Relaxed structures: amorphous Si51Al31Y18 oxynitride with 37% N

A learned potential made each cell by melting and quenching, and set its density. DFT then relaxed only the atoms.

A cell of the glass (Al10N18O31Si17Y6), relaxed in r2SCAN:
82
Lattice="10.026 0 0 0 10.026 0 0 0 10.026" pbc="T T T"
Si 0.001 5.517 0.028
N 4.97 9.51 0.146
N 9.033 4.147 0.381
Si 10.018 2.788 0.5
O 1.664 3.161 0.658
Si 4.381 8.04 0.835
Y 6.93 3.897 1.211
N 2.486 0.739 1.282
N 0.125 9.056 1.253
N 7.372 0.239 1.427
N 0.532 6.131 1.613
N 2.865 8.096 1.814
Si 1.655 9.393 1.806
O 5.171 2.346 1.922
O 5.493 7.443 1.923
Si 1.84 2.138 1.999
N 0.096 2.127 2.107
O 3.212 5.351 2.072
Si 2.098 6.539 2.15
Al 8.707 9.352 2.34
Al 6.304 1.076 2.544
O 7.313 5.518 2.591
Al 9.081 6.239 2.842
Si 6.651 7.018 3.013
N 8.123 7.805 3.048
N 7.469 2.43 3.26
N 2.738 2.722 3.298
Si 9.102 1.961 3.436
Si 4.346 2.218 3.39
O 1.571 9.577 3.461
O 9.225 0.36 3.865
N 4.958 0.622 3.869
O 2.113 6.671 3.856
Y 3.305 4.653 4.317
Y 3.42 8.804 4.295
N 5.091 3.397 4.426
N 9.768 5.571 4.472
O 5.793 6.905 4.454
O 9.693 2.787 4.721
Si 6.713 3.047 4.718
Al 0.674 9.891 4.968
Si 0.991 6.493 5.105
O 7.578 4.287 5.28
Si 9.19 4.24 5.351
Al 5.632 0.604 5.618
O 2.294 0.459 5.672
N 0.994 8.065 5.698
O 6.944 1.77 5.813
O 1.822 5.445 6.112
O 3.932 7.448 6.063
Si 5.587 7.419 6.059
O 5.976 8.998 6.051
O 9.687 0.055 6.53
O 4.486 1.393 6.792
O 8.693 7.501 6.826
O 9.616 3.956 6.909
Si 9.931 8.486 6.944
Si 2.794 1.241 7.021
O 2.129 2.719 7.123
Al 1.278 4.238 7.429
N 6.192 6.542 7.413
Y 8.574 1.697 7.59
O 6.157 3.694 7.592
O 3.916 5.088 7.861
Y 2.644 7.075 7.916
Al 5.367 2.254 8.143
Si 5.537 5.118 8.104
Al 7.674 7.312 8.218
O 2.732 0.295 8.325
O 0.648 8.358 8.396
O 6.665 1.29 8.886
N 1.335 5.297 8.951
N 7.786 8.922 9.083
O 9.78 1.806 9.283
O 4.141 2.382 9.366
O 8.922 6.665 9.514
O 3.845 7.009 9.722
Al 9.469 8.457 9.744
Al 3.577 0.745 9.837
O 5.712 4.944 9.756
Si 6.691 9.91 9.923
Y 3.369 4.478 9.989

A cell of the glass (Al10N18O31Si17Y6), relaxed in r2SCAN:
82
Lattice="10.026 0 0 0 10.026 0 0 0 10.026" pbc="T T T"
O 5.078 2.791 0.206
N 5.11 6.111 0.39
O 6.992 8.345 0.471
O 3.87 8.459 0.596
N 0.458 5.326 0.773
Al 4.59 4.307 0.989
Si 8.866 4.923 1.088
O 7.885 6.267 1.084
Si 9.894 0.4 1.245
O 0.136 2 1.276
Y 7.272 2.445 1.332
O 2.855 4.258 1.346
Si 1.695 5.287 1.958
O 1.159 9.782 1.985
Al 8.005 8.248 2.112
N 8.397 0.147 2.17
O 2.299 6.802 2.188
O 8.535 4.113 2.442
Y 4.477 7.757 2.45
Y 1.816 2.377 2.644
N 5.403 3.747 2.586
Al 1.444 8.262 2.885
N 9.566 7.708 2.998
O 6.616 8.044 3.209
O 6.56 1.457 3.469
N 1.301 4.556 3.46
N 3.768 1.517 3.63
O 3.044 8.988 3.557
Si 8.036 0.74 3.725
Si 5.172 2.383 3.735
Si 5.38 4.792 3.96
O 4.106 5.844 3.976
O 6.759 5.6 4.213
O 9.001 1.953 4.279
Al 2.337 5.664 4.539
Si 3.036 0.283 4.556
Y 8.94 4.365 4.59
Si 9.863 7.354 4.583
O 1.469 0.913 4.651
Al 7.056 7.266 4.74
N 1.472 7.32 4.818
O 8.092 9.674 4.968
N 5.337 3.459 5.057
Al 0.194 1.682 5.593
N 8.67 6.874 5.634
O 5.991 7.825 6.044
N 3.46 9.806 6.135
N 0.362 3.398 6.161
O 2.391 5.267 6.282
O 7.64 3.923 6.431
O 6.325 0.549 6.544
Si 6.003 3.904 6.536
Si 7.848 0.078 6.573
O 5.343 5.381 6.767
O 2.909 2.703 6.904
Si 1.804 3.865 6.916
Y 2.314 7.633 6.981
Al 5.045 9.412 7.01
N 9.276 0.928 7.051
Al 3.043 1.081 7.433
Si 5.78 6.814 7.372
Al 8.792 7.217 7.528
O 0.286 8.429 7.486
O 7.831 8.922 7.737
O 5.693 3.033 7.818
Y 8.961 3.237 8.029
N 4.561 7.808 8.05
Si 0.187 9.915 8.203
O 1.644 0.533 8.261
O 9.812 5.971 8.257
O 4.501 0.76 8.405
N 7.136 6.569 8.375
O 1.338 4.069 8.517
Si 5.57 1.892 8.944
N 2.406 6.574 9.067
Si 1.067 5.585 9.19
N 7.046 1.278 9.426
Al 7.692 9.643 9.454
Si 3.875 7.238 9.577
N 9.504 9.767 9.742
O 8.216 3.962 9.969
Si 6.72 6.712 10

A cell of the glass (Al10N18O29Si16Y6), relaxed in r2SCAN:
79
Lattice="9.8955 0 0 0 9.8955 0 0 0 9.8955" pbc="T T T"
Y 8.478 2.006 0.097
Si 6.155 7.035 0.134
Y 1.662 7.01 0.234
Si 8.66 8.682 0.415
O 5.803 5.435 0.464
O 2.19 4.354 0.598
N 4.814 8.089 0.566
N 7.72 7.308 0.708
N 9.324 4.486 0.79
Si 2.802 1.385 1.128
N 2.402 9.438 1.321
N 1.122 1.801 1.571
Al 0.903 3.699 1.815
Al 8.759 6.159 1.759
N 9.145 9.669 1.768
O 0.355 7.013 1.938
Si 3.689 8.292 1.871
Si 0.918 0.142 2.129
O 3.148 6.761 2.106
O 6.499 0.029 2.189
N 3.805 1.784 2.426
O 7.961 2.074 2.592
Si 7.915 0.436 2.803
Y 4.031 4.815 2.835
Al 5.103 0.657 3.008
O 6.591 4.573 3.343
O 4.215 8.896 3.331
O 1.918 4.063 3.366
O 8.035 6.692 3.44
O 9.406 3.942 3.732
O 1.077 9.709 3.732
Al 7.772 3.323 3.835
O 5.189 6.537 3.977
Si 6.734 6.009 4.163
O 8.162 0.012 4.345
Y 2.681 1.149 4.594
N 5.335 1.271 4.671
Si 0.853 3.954 4.688
Y 9.511 8.11 4.703
Al 4.301 7.84 5.038
O 4.354 3.907 5.161
Si 5.406 2.674 5.529
N 1.105 2.552 5.621
N 7.093 3.182 5.615
O 0.845 5.306 5.556
O 3.199 9.165 5.74
N 7.133 6.009 5.871
O 5.791 8.343 5.872
O 3.437 6.365 6.037
Y 6.93 0.468 6.24
O 1.132 7.775 6.401
Si 7.202 4.518 6.721
Al 4.145 4.876 6.669
N 8.256 8.48 6.74
Al 1.696 6.138 6.84
Si 6.864 7.505 6.835
O 5.009 2.211 7.04
Si 2.191 8.909 7.043
Si 0.518 1.917 7.112
N 1.14 0.323 7.325
O 8.822 1.417 7.384
O 5.686 4.619 7.532
O 2.933 4.444 7.866
Al 9.347 9.434 7.907
N 8.061 4.456 8.216
N 5.957 7.372 8.324
N 2.989 8.108 8.31
O 5.173 0.043 8.388
O 0.7 5.797 8.393
N 0.67 3.066 8.54
Al 4.902 1.726 8.72
Si 4.595 8.46 8.75
Si 9.62 4.56 8.926
Si 2.326 3.46 9.076
Al 6.418 4.31 9.168
O 0.067 8.397 9.338
O 8.064 9.852 9.293
N 3.264 2.087 9.487
O 6.298 2.588 9.532

A cell of the glass (Al10N18O31Si17Y6), relaxed in r2SCAN:
82
Lattice="10.026 0 0 0 10.026 0 0 0 10.026" pbc="T T T"
N 6.344 3.329 0.104
Al 6.411 6.467 0.178
O 4.751 5.599 0.369
O 6.008 8.095 0.443
Y 2.922 6.896 0.516
N 0.847 9.743 0.518
O 3.771 3.023 0.676
Si 1.779 1.138 0.772
Al 6.895 1.39 0.811
O 0.946 2.47 0.799
O 1.407 5.288 0.869
Si 9.187 9.602 0.942
Si 7.783 3.948 0.983
Si 5.013 4.05 0.964
O 9.023 7.979 1.047
Si 5.254 9.377 1.035
N 7.505 5.57 1.357
O 3.785 8.713 1.471
N 7.978 2.596 1.929
O 2.727 1.03 2.098
N 5.987 0.327 2.246
Al 8.722 6.675 2.16
N 9.058 0.157 2.618
Al 1.485 5.023 2.644
Al 3.51 2.615 2.656
N 4.883 4.094 2.672
O 2.919 6.201 2.709
O 9.902 5.594 3.075
Si 8.572 1.702 3.177
Si 4.35 5.599 3.303
O 5.398 6.812 3.3
O 0.96 8.415 3.337
N 2.032 3.427 3.352
Y 2.875 9.239 3.43
Si 9.475 8.914 3.714
N 8.31 7.618 3.793
Si 5.872 0.618 3.913
N 4.396 1.578 4.243
N 7.224 1.599 4.432
N 9.569 2.435 4.404
Al 6.528 7.64 4.35
Si 1.172 2.876 4.691
O 4.03 5.167 4.82
N 5.663 9.214 4.859
Y 8.983 5.734 5.094
O 9.636 9.578 5.216
Y 5.616 3.51 5.256
N 1.818 1.27 5.392
Si 8.313 2.338 5.553
Si 3.491 1.495 5.704
O 7.787 3.941 5.677
N 1.259 4.25 5.754
O 6.711 6.511 5.804
O 2.148 8.777 5.914
Si 0.934 9.919 6.1
Al 3.166 4.728 6.253
O 3.61 2.956 6.449
Si 5.529 9.337 6.587
O 4.29 0.502 6.797
O 8.624 1.936 7.089
O 4.762 5.13 7.128
O 2.235 6.098 7.122
Si 5.71 6.457 7.148
Al 2.914 7.768 7.144
N 4.761 7.876 7.15
Si 0.916 4.976 7.23
O 6.074 2.716 7.259
O 9.466 5.602 7.262
O 6.935 9.7 7.282
N 0.321 9.89 7.695
Al 8.436 0.361 8.045
Y 7.616 3.991 8.033
O 1.378 4.059 8.448
O 6.696 6.144 8.444
Y 4.534 2.098 8.661
O 2.323 8.271 8.747
Si 1.42 9.648 8.95
O 2.519 0.9 9.266
O 8.955 3.983 9.808
O 5.341 0.547 9.911
N 8.215 0.452 9.88
Al 0.682 3.941 10.017

A cell of the glass (Al10N18O31Si17Y6), relaxed in r2SCAN:
82
Lattice="10.026 0 0 0 10.026 0 0 0 10.026" pbc="T T T"
Si 9.119 6.732 0.018
O 4.944 6.279 0.345
O 2.362 7.264 0.27
O 2.728 9.93 0.337
Al 1.795 3.431 0.611
N 0.14 0.924 0.652
O 1.922 5.062 1.322
Al 2.926 8.445 1.343
O 5.639 1.532 1.441
Si 1.685 0.565 1.499
O 9.511 6.169 1.471
Al 6.094 7.601 1.455
O 7.117 9.258 1.471
N 2.58 2.045 1.612
N 0.018 3.473 1.746
Y 6.348 3.675 1.906
Si 9.546 1.934 2.008
O 4.524 8.394 2.119
Si 0.449 5.046 2.168
Si 6.657 0.584 2.293
N 7.933 1.764 2.709
O 6.401 6.378 2.667
N 1.985 9.298 2.72
O 4.428 3.646 2.989
O 0.469 1.088 3.083
Si 3.247 2.463 3.102
O 6.048 9.894 3.645
O 0.614 5.392 3.708
Al 4.23 9.397 3.663
N 7.428 4.266 3.779
O 3.854 1.109 3.863
Si 6.778 5.779 4.127
Si 0.985 9.867 4.066
Si 8.097 2.821 4.213
N 2.481 3.089 4.485
Al 4.11 4.268 4.688
O 9.612 2.904 4.843
Al 1.383 4.492 4.981
O 5.42 5.48 5.018
O 7.579 6.905 5.016
N 9.728 9.325 5.106
Y 7.531 9.286 5.232
O 2.915 5.436 5.276
O 3.837 8.663 5.256
N 1.887 0.362 5.48
N 7.46 1.931 5.547
Al 3.131 1.754 5.591
O 4.729 2.815 5.767
O 5.711 0.382 6.424
Si 6.003 1.999 6.374
Al 9.07 2.376 6.45
Si 0.599 9.788 6.547
O 0.794 4.451 6.615
Si 3.058 9.398 6.649
Y 4.069 6.54 6.652
Y 7.957 6.411 7.112
O 3.407 0.951 7.258
N 1.632 8.647 7.36
N 7.248 8.57 7.384
N 9.786 0.938 7.56
N 8.541 3.802 7.587
O 4.299 8.587 7.626
Si 5.762 9.332 7.696
O 6.136 2.513 7.931
O 5.951 5.912 7.863
Si 0.126 4.386 8.063
O 2.728 6.054 8.282
Si 7.418 3.21 8.724
N 9.884 5.981 8.665
Al 1.412 7.332 8.718
O 5.812 0.042 9.125
Si 9.929 1.741 9.132
N 0.807 3.156 9.058
O 8.234 1.926 9.438
Y 8.052 9.464 9.433
Si 6.25 5.809 9.471
Y 4.152 1.598 9.646
O 9.822 8.185 9.687
O 3.493 3.798 9.847
N 6.814 4.27 9.849
Al 3.202 5.627 9.982
N 7.392 7.023 9.971

A cell of the glass (Al10N17O29Si16Y5), relaxed in r2SCAN:
77
Lattice="9.7954 0 0 0 9.7954 0 0 0 9.7954" pbc="T T T"
Si 7.162 1.672 0.017
O 9.211 5.342 0.041
N 5.731 0.796 0.106
N 2.826 4.577 0.156
Si 3.38 6.198 0.425
N 3.199 1.869 0.568
O 1.058 0.34 0.939
O 9.473 7.645 0.862
N 6.952 6.26 1.095
Si 4.465 0.844 1.231
O 5.156 3.904 1.329
Al 1.304 8.383 1.284
Si 3.361 3.459 1.353
Si 8.61 6.202 1.351
O 7.464 2.337 1.531
O 3.915 9.228 1.796
N 3.951 6.375 1.985
Y 9.074 0.615 2.234
Al 5.661 5.773 2.245
Si 6.156 2.994 2.29
N 5.158 1.634 2.654
N 9.175 5.667 2.799
Al 4.198 7.898 2.883
N 3.038 3.378 3.015
O 1.367 8.67 2.996
O 8.12 8.813 3.21
O 5.824 7.384 3.408
O 9.663 2.107 3.632
N 6.643 4.129 3.56
Si 3.859 2.037 3.736
Si 8.285 5.177 4.054
Si 7.156 7.99 4.163
Si 2.088 9.311 4.314
N 2.758 1.006 4.408
O 3.348 8.09 4.509
Si 9.041 2.59 5.023
O 4.729 2.692 5.038
Si 6.259 3.202 5.035
Y 1.92 3.652 5.004
N 7.744 6.584 5.026
O 2.106 5.842 5.075
N 7.437 1.942 5.247
N 9.139 4.283 5.261
O 6.643 9.028 5.319
O 0.906 9.094 5.45
Si 3.301 6.798 5.699
Y 0.327 6.804 5.978
Si 7.139 0.515 6.165
O 0.332 2.157 6.19
N 4.693 6.08 6.155
O 6.493 4.169 6.297
Al 6.462 6.05 6.262
Al 0.59 0.503 6.733
O 2.406 7.49 6.877
O 8.566 0.164 6.961
O 2.859 3.677 7.135
O 5.978 0.794 7.25
Y 4.758 4.38 7.83
O 0.772 5.298 7.797
Y 8.531 4.176 7.94
O 7.018 5.766 7.943
O 9.572 7.726 7.965
N 1.607 0.277 8.194
Al 2.563 8.515 8.28
Al 1.817 4.013 8.505
O 4.152 9.02 8.489
Al 8.46 8.985 8.543
Si 5.614 9.565 8.51
N 6.78 8.382 8.569
O 7.094 2.885 8.781
O 0.861 2.678 9.144
O 4.654 6.229 9.143
Al 0.475 6.586 9.13
Al 6.362 6.783 9.26
Si 1.702 1.31 9.538
O 8.409 0.619 9.69
N 2.129 7.339 9.75
